Relaxed structures: amorphous Ag23S77

A learned potential made each cell by melting and quenching, and DFT then relaxed it at 0 K.

A cell of the glass, with its volume free (Ag22S75), relaxed in r2SCAN+rVV10:
97
Lattice="12.9026 0 0 0 12.9026 0 0 0 12.9026" pbc="T T T"
S 4.931 0.999 0.036
S 5.49 5.598 0.247
S 3.836 2.615 0.292
Ag 8.746 9.57 0.334
S 6.378 7.896 0.404
S 8.802 4.858 0.528
S 3.506 11.985 0.481
S 3.567 5.922 0.628
S 1.653 12.617 0.559
S 0.394 6.969 1.023
S 10.342 5.984 1.139
Ag 10.054 1.629 1.279
S 5.011 8.812 1.523
Ag 1.688 2.102 1.565
S 9.679 7.821 1.918
Ag 6.5 0.397 1.961
Ag 12.678 4.641 2.059
Ag 11.956 8.74 2.258
S 4.126 11.483 2.504
S 1.394 9.446 2.657
Ag 4.095 3.231 2.836
S 9.139 11.017 2.857
S 8.762 0.12 2.962
Ag 2.333 7.063 3.001
S 11.308 2.802 3.148
S 12.783 1.366 3.322
S 7.573 6.046 3.283
S 2.079 4.548 3.429
S 6.533 4.204 3.481
S 5.548 8.783 3.528
S 10.985 10.729 3.481
S 3.475 0.02 3.727
S 5.124 1.238 3.947
S 7.882 2.856 4.134
S 1.393 10.423 4.349
S 4.471 7.232 4.355
Ag 10.616 7.281 4.553
S 0.223 7.238 4.734
S 8.301 6.383 5.137
S 0.424 1.313 5.323
S 1.855 4.318 5.486
Ag 5.383 4.988 5.66
S 10.339 9.563 5.827
S 8.456 9.988 5.763
S 0.726 8.772 5.877
S 10.31 0.401 6.014
S 5.746 11.635 5.985
S 3.494 3.335 6.104
Ag 3.246 8.613 6.152
S 12.251 12.671 6.156
Ag 6.944 8.097 6.347
Ag 8.198 3.641 6.447
S 11.126 5.483 6.904
S 5.366 9.931 7.021
S 7.097 12.78 7.23
S 10.171 1.978 7.305
S 6.369 1.797 7.373
S 2.388 11.651 7.428
S 5.796 6.223 7.756
S 9.641 6.42 7.941
S 12.855 5.828 8.008
S 4.092 7.212 8.237
S 0.531 1.942 8.702
Ag 3.631 3.618 8.652
S 8.569 4.82 8.688
S 1.01 10.92 8.686
S 3.856 12.712 8.663
S 9.502 1.217 9.089
S 2.811 5.9 9.135
S 5.63 2.225 9.225
S 1.67 9.098 9.361
S 7.26 9.022 9.495
S 10.276 10.919 9.458
Ag 6.137 11.363 9.468
S 12.591 4.804 9.778
S 10.602 9.066 9.911
Ag 11.914 0.758 10.128
S 2.011 2.158 10.059
S 2.855 0.256 10.336
Ag 9.927 3.347 10.471
S 8.692 8.343 10.783
Ag 5.264 8.926 11
Ag 6.996 3.176 11.115
Ag 8.453 5.698 11.107
S 11.608 6.066 11.081
S 2.799 9.499 11.082
S 5.743 5.399 11.166
Ag 2.882 6.941 11.406
S 10.631 12.013 11.454
S 7.567 12.703 11.465
S 0.238 7.264 11.911
S 11.526 2.307 12.235
Ag 0.843 10.329 12.455
S 8.03 1.484 12.568
S 0.21 3.432 12.74
S 11.313 10.6 12.666
S 6.961 11.272 12.778

A cell of the glass, with its volume free (Ag24S79), relaxed in r2SCAN+rVV10:
103
Lattice="13.196 0 0 0 13.196 0 0 0 13.196" pbc="T T T"
Ag 1.179 5.596 0.217
Ag 8.19 10.352 0.197
S 2.635 11.552 0.166
S 6.326 2.077 0.629
S 5.243 6.97 0.576
Ag 3.722 9.065 0.644
Ag 12.273 12.381 0.594
S 12.706 2.289 0.804
S 8.06 4.862 0.753
S 4.377 2.603 0.978
S 11.055 3.506 0.977
S 10.667 10.419 1.06
S 6.521 0.091 1.203
Ag 9.235 0.044 1.44
S 2.105 12.725 1.812
S 9.686 2.514 2.226
S 1.564 4.512 2.29
S 7.656 9.021 2.298
S 0.657 2.646 2.453
Ag 4.127 4.431 2.571
S 4.694 10.475 2.577
S 7.398 5.517 2.692
S 10.818 7.152 2.703
S 0.46 11.862 2.678
S 2.47 7.777 2.873
Ag 4.454 12.984 2.925
Ag 13.187 6.343 2.961
Ag 10.233 9.541 3.348
Ag 12.097 0.374 3.366
S 6.413 4.082 3.533
S 6.242 9.663 3.515
S 9.832 12.024 3.651
S 3.938 6.668 3.777
S 10.576 2.155 4.019
S 10.029 5.809 4.014
S 3.548 1.8 4.229
S 2.097 9.265 4.306
S 6.901 0.248 4.632
Ag 11.821 4.292 4.665
S 0.137 9.042 4.734
Ag 2.926 4.772 5.115
S 8.733 12.622 5.249
S 0.015 7.118 5.488
S 6.79 6.717 5.595
S 2.506 0.844 5.691
S 0.557 1.537 5.663
S 9.886 9.064 5.728
S 0.71 3.605 5.754
S 5.571 12.389 5.798
Ag 10.601 6.605 6.305
S 7.034 8.366 6.592
S 8.175 2.686 6.784
S 4.35 4.094 7.107
Ag 6.808 4.733 7.108
Ag 1.862 6.808 7.085
S 10.943 9.829 7.252
S 4.412 8.546 7.369
S 1.215 10.509 7.438
S 5.401 0.209 7.549
S 9.898 3.606 7.461
Ag 12.872 4.628 7.734
S 4.102 10.434 7.803
Ag 3.475 1.721 7.892
S 10.18 11.646 7.983
Ag 7.803 0.771 8.288
S 3.501 5.48 8.335
S 8.176 11.496 8.356
S 0.57 12.106 8.393
S 11.721 6.583 8.537
S 7.937 7.995 8.456
S 0.944 8.875 8.553
S 1.355 2.602 8.893
S 10.697 2.496 8.962
S 7.276 6.242 9.128
Ag 4.98 7.355 9.61
Ag 1.685 4.836 9.885
S 3.799 10.713 9.897
S 5.062 2.088 9.978
Ag 11.936 11.528 10.043
S 10.541 5.969 10.117
S 1.006 1.395 10.485
Ag 7.378 10.851 10.611
S 9.519 2.908 10.667
S 5.506 3.864 10.688
Ag 1.222 9.702 10.826
S 8.286 1.342 10.864
S 5.151 9.589 10.875
S 2.967 6.524 11.135
S 11.052 9.345 11.229
S 9.041 9.049 11.316
S 4.081 0.843 11.372
S 13.08 4.466 11.525
S 11.333 0.226 11.637
S 11.874 6.103 11.652
S 2.413 1.88 11.919
S 9.387 13.026 12.043
S 1.024 11.758 12.114
S 6.587 7.203 12.285
S 1.913 7.787 12.363
Ag 4.177 4.803 12.727
S 6.245 11.95 12.83
S 8.468 6.629 13.095
S 11.724 9.025 13.176

A cell of the glass, with its volume free (Ag22S75), relaxed in r2SCAN+rVV10:
97
Lattice="12.9251 0 0 0 12.9251 0 0 0 12.9251" pbc="T T T"
S 7.673 5.227 0.049
Ag 8.479 1.224 0.241
S 9.484 4.334 0.348
S 7.307 11.81 0.31
Ag 4.369 12.837 0.515
Ag 2.355 5.614 0.742
Ag 11.044 6.425 0.879
S 9.051 8.367 1.346
S 0.111 5.005 1.363
S 11.789 12.834 1.465
S 5.114 3.175 1.619
S 7.092 8.519 1.688
S 10.756 11.109 1.795
S 3.114 2.977 1.904
S 0.016 3.088 1.965
Ag 6.319 6.004 1.984
S 3.781 9.712 1.954
S 1.852 10.099 1.957
S 2.835 0.876 2.329
S 9.683 3.981 2.357
Ag 6.794 10.831 2.557
S 9 2.033 2.695
S 0.87 8.24 2.662
S 2.352 6.988 2.952
S 10.055 7.608 3.006
S 5.94 0.164 3.24
S 9.41 11.396 3.38
S 4.037 0.322 3.907
Ag 6.966 2.4 3.934
S 0.493 3.085 3.991
Ag 8.444 5.912 3.983
Ag 3.993 8.499 4.145
Ag 10.472 0.635 4.322
S 0.226 11.595 4.342
S 5.986 5.762 4.399
Ag 10.534 9.533 4.64
S 5.84 10.039 4.781
S 11.939 5.845 4.931
S 11.767 3.756 4.958
S 5.5 3.881 5.097
S 2.106 10.847 5.123
S 7.407 8.831 5.397
S 12.52 12.898 5.649
Ag 2.826 4.915 6.021
S 3.943 7.104 6.173
S 0.463 6.274 6.267
Ag 3.804 1.01 6.408
S 8.896 1.383 6.353
S 9.109 5.858 6.418
S 7.74 12.676 6.412
S 11.933 9.447 6.642
S 2.356 11.824 6.834
Ag 4.853 11.003 7.028
Ag 9.984 8.079 7.133
Ag 6.792 3.13 7.199
S 7.571 9.028 7.4
S 6.069 0.332 7.459
S 2.931 3.025 7.563
S 11.458 11.191 7.603
S 2.847 8.091 7.666
S 7.688 5.438 7.761
S 12.75 3.034 8.028
S 11.422 4.524 8.239
S 12.547 6.26 8.233
Ag 6.071 7.207 8.154
S 10.101 1.278 8.35
S 4.375 9.03 8.615
S 4.593 3.441 8.7
S 12.845 11.439 8.99
S 4.673 5.413 9.274
Ag 2.055 6.279 9.498
S 9.212 12.902 9.468
S 7.884 2.976 9.685
S 12.89 2.108 9.926
S 9.411 6.861 10.203
S 4.376 12.054 10.166
S 2.637 0.475 10.319
S 12.055 8.765 10.486
S 7.649 1.224 10.577
S 7.817 9.803 10.578
Ag 11.649 12.293 10.974
Ag 6.238 4.411 11.128
Ag 3.798 2.643 11.204
S 1.985 4.396 11.198
S 11.209 6.988 11.229
S 7.853 7.814 11.15
S 0.106 3.565 11.296
S 2.379 7.906 11.541
S 4.392 7.664 11.817
S 4.304 10.976 11.807
Ag 1.871 10.297 11.914
S 1.722 12.855 11.982
S 12.357 9.939 12.109
S 8.719 10.83 12.156
S 10.986 0.881 12.765
S 5.589 2.108 12.85
S 4.622 5.925 12.879

A cell of the glass, with its volume free (Ag24S79), relaxed in r2SCAN+rVV10:
103
Lattice="13.2259 0 0 0 13.2259 0 0 0 13.2259" pbc="T T T"
S 7.498 5.442 0.035
S 4.343 4.32 0.187
S 13.061 9.128 0.239
Ag 4.249 6.948 0.502
S 11.829 5.837 0.57
Ag 1.865 11.71 0.598
S 1.022 1.794 0.781
Ag 11.057 12.861 0.83
S 5.909 10.748 0.932
Ag 4.562 12.916 1.019
S 11.658 3.896 1.093
S 0.211 0.008 1.452
Ag 8.228 10.832 1.623
S 0.268 3.287 1.937
S 8.013 5.082 1.937
S 10.563 10.375 2.042
S 6.903 1.682 2.196
S 5.946 7.717 2.247
S 2.317 7.007 2.256
Ag 4.486 3.92 2.664
S 8.114 0.166 2.932
S 10.002 0.883 2.866
S 6.335 5.966 3.073
S 2.637 8.857 3.074
S 3.593 13.049 3.33
S 2.956 1.802 3.471
Ag 1.341 11.992 3.514
Ag 9.914 3.199 3.734
S 2.636 5.521 3.68
S 0.726 9.497 3.694
S 9.234 8.377 3.949
S 6.188 2.437 3.982
S 11.143 5.433 3.967
Ag 0.292 5.228 4.063
S 10.48 10.114 4.055
S 5.841 10.266 4.578
S 12.893 1.329 4.664
S 7.705 3.411 5.035
S 12.592 12.674 5.146
S 2.727 2.28 5.454
Ag 6.973 5.838 5.626
S 6.031 12.023 5.628
S 9.244 7.532 5.741
S 5.984 8.535 5.747
S 0.602 9.508 5.734
S 10.971 6.212 5.86
S 7.978 12.477 5.929
S 11.568 2.502 6.005
Ag 4.059 5.492 6.037
S 4.41 3.108 6.348
Ag 0.086 7.238 6.354
S 4.154 7.877 6.497
Ag 7.902 1.718 6.825
Ag 0.948 11.828 6.82
S 1.401 5.29 7.048
S 10.572 1.197 7.1
Ag 0.536 2.996 7.36
S 4.003 11.074 7.652
S 10.639 10.612 7.907
S 1.328 0.802 8.145
S 9.646 4.453 8.196
S 6.756 5.841 8.173
S 7.167 10.201 8.478
Ag 7.913 12.713 8.502
Ag 3.204 2.666 8.648
Ag 2.028 8.205 8.605
S 2.281 10.594 8.636
S 8.749 6.21 8.716
Ag 4.861 7.526 8.902
S 11.362 8.848 8.852
S 4.911 0.809 9.023
S 5.268 10.082 9.05
S 1.67 5.851 9.052
S 6.813 1.702 9.205
S 10.19 11.865 9.445
S 13.068 13.219 9.403
Ag 11.055 1.546 9.571
S 3.425 4.992 9.669
S 9.218 3.225 9.788
S 12.682 3.675 9.767
S 12.905 9.375 9.961
Ag 6.539 4.159 10.09
S 11.658 5.726 10.399
Ag 8.251 10.904 10.717
S 4.636 13.004 10.779
Ag 2.431 11.58 10.988
S 0.463 3.141 11.331
S 0.471 13.095 11.288
Ag 2.964 3.19 11.448
S 5.122 7.254 11.392
S 6.724 8.429 11.805
S 10.049 8.932 11.811
S 12.809 6.081 11.938
S 11.622 10.044 11.911
S 10.923 1.415 12.095
S 6.106 10.376 12.134
S 4.261 1.161 12.261
S 1.479 8.489 12.543
S 6.231 3.888 12.638
S 7.824 0.565 12.74
S 9.235 2.222 12.661
S 2.997 9.871 12.747
S 8.979 12.208 12.723

A cell of the glass, with its volume free (Ag22S75), relaxed in r2SCAN+rVV10:
97
Lattice="12.8582 0 0 0 12.8582 0 0 0 12.8582" pbc="T T T"
S 12.805 0.373 0.066
S 4.014 8.465 0.311
S 10.735 8.629 0.346
S 7.013 0.517 0.508
S 1.104 5.991 0.496
Ag 7.567 3.234 0.671
S 11.296 3.653 1.044
S 8.412 5.868 1.062
S 6.653 10.102 1.331
S 9.845 2.337 1.462
S 0.667 10.301 1.647
S 2.698 5.792 1.667
S 6.533 6.918 1.736
S 8.614 10.802 1.696
Ag 12.55 7.703 1.771
S 3.037 12.564 1.895
S 3.997 2.696 2.037
Ag 1.124 1.49 2.058
S 9.813 9.24 2.133
S 5.595 3.896 2.193
S 12.637 3.476 2.527
Ag 3.298 9.752 2.632
S 4.532 0.761 2.735
S 9.512 5.819 2.78
S 5.813 10.28 3.143
S 2.669 7.275 3.198
Ag 1.182 11.993 3.576
S 6.591 7.045 3.662
S 8.908 4.19 3.768
S 0.768 7.082 3.96
S 7.437 0.173 4.105
S 10.649 12.649 4.084
Ag 12.145 9.048 4.38
Ag 5.988 4.634 4.522
Ag 7.666 9.29 4.479
S 1.945 1.933 4.648
Ag 11.227 3.334 4.575
S 3.062 3.963 4.798
S 12.054 11.513 5.05
S 6.822 1.942 5.083
S 8.88 12.055 5.112
S 2.183 9.831 5.398
S 3.038 11.694 5.512
S 11.496 6.004 5.617
S 9.779 8.737 5.618
S 0.362 2.134 5.795
S 2.083 4.928 6.215
S 9.686 6.751 6.178
S 5.394 1.401 6.445
S 5.172 8.503 6.364
S 6.064 10.263 6.541
S 10.103 2.997 6.883
S 5.93 5.321 6.871
S 6.648 7.175 7.182
S 2.526 12.566 7.317
Ag 12.737 12.834 7.279
Ag 7.824 3.776 7.504
Ag 10.351 10.182 7.531
S 10.341 1.129 7.63
Ag 12.086 4.534 7.62
Ag 2.816 8.799 7.593
S 12.747 8.132 7.799
S 2.831 4.238 8.069
S 6.029 2.045 8.297
S 3.255 11.326 8.758
S 8.349 11.173 8.937
Ag 5.765 11.28 8.93
S 11.482 6.718 8.993
S 1.125 3.806 9.149
S 0.521 9.468 9.141
S 3.598 7.003 9.196
S 12.04 11.07 9.192
S 1.082 1.786 9.54
Ag 7.461 0.724 9.667
S 8.859 8.116 9.699
S 10.237 1.405 9.817
S 4.803 8.518 9.928
S 8.949 4.509 10.162
S 10.72 3.247 10.342
S 8.672 9.939 10.534
S 3.897 2.894 10.723
S 12.202 6.813 10.821
S 7.365 3.551 11.022
Ag 2.056 6.523 11.12
S 2.295 1.71 11.281
Ag 5.921 5.479 11.441
Ag 2.688 11.573 11.423
S 5.825 7.942 11.532
S 5.199 11.426 11.502
Ag 11.056 10.562 11.553
S 3.625 4.569 11.834
Ag 9.411 6.926 11.823
S 2.612 8.888 11.911
S 8.342 12.783 11.916
S 5.317 0.48 12.211
S 0.527 11.262 12.712
Ag 10.452 0.352 12.848

A cell of the glass, with its volume free (Ag24S79), relaxed in r2SCAN+rVV10:
103
Lattice="13.1188 0 0 0 13.1188 0 0 0 13.1188" pbc="T T T"
Ag 0.976 0.687 0.108
Ag 9.674 2.311 0.124
S 4.185 10.36 0.181
S 10.504 8.009 0.294
S 3.613 0.008 0.377
S 3.914 3.989 0.545
Ag 6.576 3.841 0.55
Ag 8.346 6.544 0.923
S 1.216 7.125 0.928
Ag 0.852 9.564 0.886
Ag 5.515 1.219 1.241
Ag 3.641 6.547 1.21
S 13.082 11.738 1.596
S 9.626 4.473 1.74
Ag 10.372 11.348 1.784
Ag 12.606 2.446 1.875
S 6.077 5.984 1.929
S 11.653 4.767 2.009
S 7.063 10.991 2.06
S 9.634 0.669 2.162
S 11.234 8.155 2.173
S 7.039 2.476 2.751
Ag 3.333 3.255 2.846
S 6.097 9.129 2.763
S 1.406 1.21 2.953
S 9.427 8.118 3.309
S 0.861 12.378 3.285
S 1.941 8.946 3.42
S 10.788 1.38 3.625
S 7.079 12.14 3.686
S 1.327 4.552 3.873
S 6.234 5.443 3.866
S 3.352 7.299 3.904
S 5.188 12.957 3.919
S 5.71 3.418 3.964
Ag 9.221 3.822 4.029
S 4.021 11.218 4.155
S 10.411 11.209 4.327
Ag 11.82 5.349 4.399
S 0.427 8.812 4.729
S 6.456 9.006 4.661
S 11.421 12.792 4.894
S 2.276 6.009 4.973
S 10.184 7.504 5.093
Ag 1.902 2.345 5.224
S 4.803 10.216 5.667
S 7.99 1.091 5.994
S 8.947 4.172 6.391
S 1.008 9.779 6.447
S 3.946 3.076 6.471
Ag 10.179 9.88 6.517
Ag 8.342 6.739 6.599
S 11.814 2.13 6.844
S 7.393 2.818 6.805
S 12.366 5.886 6.771
S 0.531 1.201 6.945
S 5.879 6.222 7.275
S 7.67 10.083 7.321
S 0.728 4.671 7.431
S 3.092 12.332 7.42
Ag 3.287 5.302 7.455
S 1.872 8.166 7.518
Ag 7.698 12.449 7.649
S 4.754 0.309 7.916
Ag 4.749 8.272 8.093
S 4.129 2.226 8.32
Ag 10.471 4.542 8.281
S 10.877 12.477 8.35
S 10.855 1.443 8.526
S 10.837 8.898 8.744
S 6.755 5.613 9.02
S 9.154 7.785 9.041
S 2.767 11.164 9.102
S 12.697 12.03 9.137
Ag 1.458 2.028 9.152
S 7.583 9.148 9.161
Ag 7.292 2.975 9.333
S 0.355 4.223 9.361
S 1.043 8.145 9.351
S 4.557 10.31 9.444
Ag 12.088 6.768 9.598
S 7.979 0.576 9.768
S 3.51 6.014 9.832
S 5.153 5.083 10.436
S 10.701 4.937 10.685
S 1.997 0.386 10.828
Ag 3.162 8.293 10.758
S 12.297 11.496 11.136
S 7.136 12.629 11.272
S 8.853 5.425 11.431
S 3.888 0.47 11.522
Ag 8.025 10.194 11.461
S 8.012 3.561 11.696
S 11.024 12.88 11.874
S 0.802 6.23 12.24
S 2.478 10.284 12.224
S 11.929 1.584 12.289
S 2.531 3.336 12.252
S 6.842 8.164 12.578
S 0.761 4.226 12.727
S 4.844 8.284 12.716
S 10.053 9.968 12.874
S 7.574 0.41 13.026
